Relaxed crystal structures

Co2HfSnO6 (P-3m1), relaxed in r2SCAN+U+rVV10:
{"group": "P-3m1", "cell": {"a": 3.354, "c": 12.022}, "sites": [["Co", "2d", "1/3", "2/3", 0.2454], ["Hf", "1a", 0, 0, 0], ["Sn", "1b", 0, 0, 0.5], ["O", "2c", 0, 0, 0.2308], ["O", "2d", "1/3", "2/3", 0.0698], ["O", "2d", "1/3", "2/3", 0.4235]]}

Co2HfSnO6 (R3), relaxed in r2SCAN+U+rVV10:
{"group": "R3", "cell": {"a": 5.309, "c": 14.012}, "sites": [["Co", "3a", 0, 0, 0.355], ["Co", "3a", 0, 0, 0.6374], ["Hf", "3a", 0, 0, 0.1405], ["Sn", "3a", 0, 0, 0.8505], ["O", "9b", 0.3042, 0.0087, 0.246], ["O", "9b", 0.6985, 0.9953, 0.7487]]}

Mg2HfSnO6 (R3), relaxed in r2SCAN+U+rVV10:
{"group": "R3", "cell": {"a": 5.268, "c": 14.088}, "sites": [["Mg", "3a", 0, 0, 0.355], ["Mg", "3a", 0, 0, 0.6444], ["Hf", "3a", 0, 0, 0.1436], ["Sn", "3a", 0, 0, 0.8543], ["O", "9b", 0.3031, 0.0063, 0.2497], ["O", "9b", 0.6996, 0.9984, 0.7517]]}

Co2HfSnO6 (P21/c), relaxed in r2SCAN+U+rVV10:
{"group": "P2_1/n", "cell": {"a": 5.209, "b": 5.454, "c": 7.762, "beta": 90.25}, "sites": [["Co", "4e", 0.9743, 0.0618, 0.253], ["Hf", "2c", 0, 0.5, 0], ["Sn", "2b", 0.5, 0, 0], ["O", "4e", 0.1473, 0.4242, 0.2507], ["O", "4e", 0.684, 0.3065, 0.0785], ["O", "4e", 0.6893, 0.3085, 0.4169]]}

Co2HfSnO6 (Ibca), relaxed in r2SCAN+U+rVV10:
{"group": "Ibca", "cell": {"a": 9.798, "b": 9.808, "c": 9.66}, "sites": [["Sn", "8b", 0.25, 0.25, 0.25], ["Hf", "8c", 0.4646, 0, 0.25], ["Co", "8d", 0.25, 0.4692, 0], ["Co", "8e", 0, 0.25, 0.4691], ["O", "16f", 0.3919, 0.1526, 0.3794], ["O", "16f", 0.38, 0.3893, 0.1621], ["O", "16f", 0.1561, 0.3807, 0.3888]]}

Co2HfSnO6 (Pba2), relaxed in r2SCAN+U+rVV10:
{"group": "Pba2", "cell": {"a": 9.701, "b": 9.765, "c": 9.81}, "sites": [["Hf", "4c", 0.2508, 0.2134, 0], ["Hf", "2a", 0, 0, 0.4633], ["Hf", "2b", 0, 0.5, 0.5356], ["Sn", "4c", 0.2518, -0.0013, 0.2499], ["Sn", "4c", 0.966, 0.2469, 0.7494], ["Co", "4c", 0.749, 0.7208, 0.4985], ["Co", "4c", 0.7505, 0.5012, 0.7501], ["Co", "4c", 0.4688, 0.7506, 0.2488], ["Co", "2a", 0, 0, 0.97], ["Co", "2b", 0, 0.5, 0.0296], ["O", "4c", 0.3913, 0.9103, 0.3792], ["O", "4c", 0.8975, 0.3961, 0.8811], ["O", "4c", 0.601, 0.598, 0.6189], ["O", "4c", 0.113, 0.0929, 0.1196], ["O", "4c", 0.3798, 0.1403, 0.1543], ["O", "4c", 0.8825, 0.6449, 0.6517], ["O", "4c", 0.6199, 0.3535, 0.8493], ["O", "4c", 0.1191, 0.8617, 0.3425], ["O", "4c", 0.1553, 0.1271, 0.3919], ["O", "4c", 0.6567, 0.6318, 0.8869], ["O", "4c", 0.8499, 0.3695, 0.6104], ["O", "4c", 0.3367, 0.8702, 0.1068]]}

Co2HfSnO6 (Pna21), relaxed in r2SCAN+U+rVV10:
{"group": "Pna2_1", "cell": {"a": 5.425, "b": 8.957, "c": 9.799}, "sites": [["Sn", "4a", 0.1564, 0.1546, 0.578], ["Hf", "4a", 0.6454, 0.0236, 0.8084], ["Co", "4a", 0.854, 0.163, 0.2961], ["Co", "4a", 0.1745, 0.1606, 0.0087], ["O", "4a", 0.9638, 0.3191, 0.4495], ["O", "4a", 0.534, 0.4917, 0.4368], ["O", "4a", 0.6817, 0.991, 0.2069], ["O", "4a", 0.1941, 0.1595, 0.2085], ["O", "4a", 0.8218, 0.1684, 0.6793], ["O", "4a", 0.509, 0.1631, 0.9428]]}

Co2HfSnO6 (Pc), relaxed in r2SCAN+U+rVV10:
{"group": "Pn", "cell": {"a": 5.297, "b": 5.41, "c": 7.661, "beta": 90.17}, "sites": [["Hf", "2a", 0.754, 0.7742, 0.114], ["Sn", "2a", 0.2526, 0.2772, 0.1106], ["Co", "2a", 0.7547, 0.2216, 0.887], ["Co", "2a", 0.2521, 0.7242, 0.8858], ["O", "2a", 0.6198, 0.8298, 0.8486], ["O", "2a", 0.3873, 0.3345, 0.8525], ["O", "2a", 0.605, 0.1332, 0.1524], ["O", "2a", 0.4, 0.6307, 0.1555], ["O", "2a", 0.0512, -0.0094, 0.0084], ["O", "2a", 0.9562, 0.4884, 0.0112]]}

Co2HfSnO6 (P3), relaxed in r2SCAN+U+rVV10:
{"group": "P3", "cell": {"a": 5.272, "c": 14.099}, "sites": [["Hf", "1a", 0, 0, 0], ["Hf", "1b", "1/3", "2/3", 0.1678], ["Hf", "1c", "2/3", "1/3", 0.3366], ["Sn", "1a", 0, 0, 0.5027], ["Sn", "1b", "1/3", "2/3", 0.6679], ["Sn", "1c", "2/3", "1/3", 0.8318], ["Co", "1a", 0, 0, 0.29], ["Co", "1b", "1/3", "2/3", 0.4573], ["Co", "1c", "2/3", "1/3", 0.6217], ["Co", "1a", 0, 0, 0.7877], ["Co", "1b", "1/3", "2/3", 0.9529], ["Co", "1c", "2/3", "1/3", 0.1219], ["O", "3d", 0.0357, 0.3575, 0.0671], ["O", "3d", 0.7055, 0.6929, 0.4039], ["O", "3d", 0.3699, 0.0275, 0.7329], ["O", "3d", 0.639, 0.9618, 0.5682], ["O", "3d", 0.3093, 0.2975, 0.8986], ["O", "3d", 0.9757, 0.6301, 0.2356]]}

Co2HfSnO6 (I4122), relaxed in r2SCAN+U+rVV10:
{"group": "I4_122", "cell": {"a": 9.791, "c": 19.552}, "sites": [["Hf", "4a", 0, 0, 0], ["Hf", "4b", 0, 0, 0.5], ["Hf", "8e", 0.731, 0.269, 0], ["Co", "8d", 0.2372, 0.2372, 0], ["Co", "8c", 0, 0, 0.2538], ["Co", "8f", 0.956, 0.25, 0.125], ["Co", "8f", 0.4541, 0.25, 0.125], ["Sn", "16g", -0.0148, 0.7588, 0.8763], ["O", "16g", 0.144, 0.6006, 0.819], ["O", "16g", 0.8658, 0.906, 0.9272], ["O", "16g", 0.1197, 0.8241, 0.9421], ["O", "16g", 0.882, 0.6654, 0.8069], ["O", "16g", 0.1033, 0.8724, 0.8051], ["O", "16g", 0.8927, 0.6276, 0.944]]}

Co2HfSnO6 (R3), relaxed in r2SCAN+U+rVV10:
{"group": "R3", "cell": {"a": 5.265, "c": 14.278}, "sites": [["Hf", "3a", 0, 0, 0.14], ["Sn", "3a", 0, 0, 0.3461], ["Co", "3a", 0, 0, 0.6375], ["Co", "3a", 0, 0, 0.8548], ["O", "9b", 0.294, -0.001, 0.2454], ["O", "9b", 0.6906, 0.004, 0.7451]]}

Co2HfSnO6 (Pmn21), relaxed in r2SCAN+U+rVV10:
{"group": "Pmn2_1", "cell": {"a": 3.183, "b": 31.02, "c": 4.849}, "sites": [["Co", "2a", 0, 0.0254, 0], ["Co", "2a", 0, 0.2446, 0.1199], ["Co", "2a", 0, 0.8054, 0.1145], ["Co", "2a", 0, 0.9236, 0.0168], ["Hf", "2a", 0, 0.3831, 0.0787], ["Hf", "2a", 0, 0.539, 0.0814], ["Sn", "2a", 0, 0.1347, 0.0662], ["Sn", "2a", 0, 0.6939, 0.0902], ["O", "2a", 0, 0.0753, 0.2657], ["O", "2a", 0, 0.1934, 0.8638], ["O", "2a", 0, 0.2828, 0.8074], ["O", "2a", 0, 0.331, 0.3594], ["O", "2a", 0, 0.4327, 0.7882], ["O", "2a", 0, 0.4899, 0.3751], ["O", "2a", 0, 0.5888, 0.7883], ["O", "2a", 0, 0.6431, 0.3627], ["O", "2a", 0, 0.7517, 0.8644], ["O", "2a", 0, 0.8471, 0.8117], ["O", "2a", 0, 0.8828, 0.3218], ["O", "2a", 0, 0.976, 0.2559]]}
